Relaxed crystal structures

RbK2ScF6 (P21/c), relaxed in r2SCAN:
{"group": "P2_1/n", "cell": {"a": 6.205, "b": 6.594, "c": 8.828, "beta": 91.54}, "sites": [["K", "4e", 0.5174, 0.9482, 0.2382], ["Rb", "2d", 0, 0, 0.5], ["Sc", "2a", 0, 0, 0], ["F", "4e", 0.1196, 0.0771, 0.2074], ["F", "4e", 0.7322, 0.1623, 0.0399], ["F", "4e", 0.1506, 0.2467, 0.9129]]}

RbNaHfF6 (F-43m), relaxed in r2SCAN:
{"group": "F-43m", "cell": {"a": 8.577}, "sites": [["Rb", "4c", 0.25, 0.25, 0.25], ["Na", "4b", 0.5, 0.5, 0.5], ["Hf", "4a", 0, 0, 0], ["F", "24f", 0.2335, 0, 0]]}
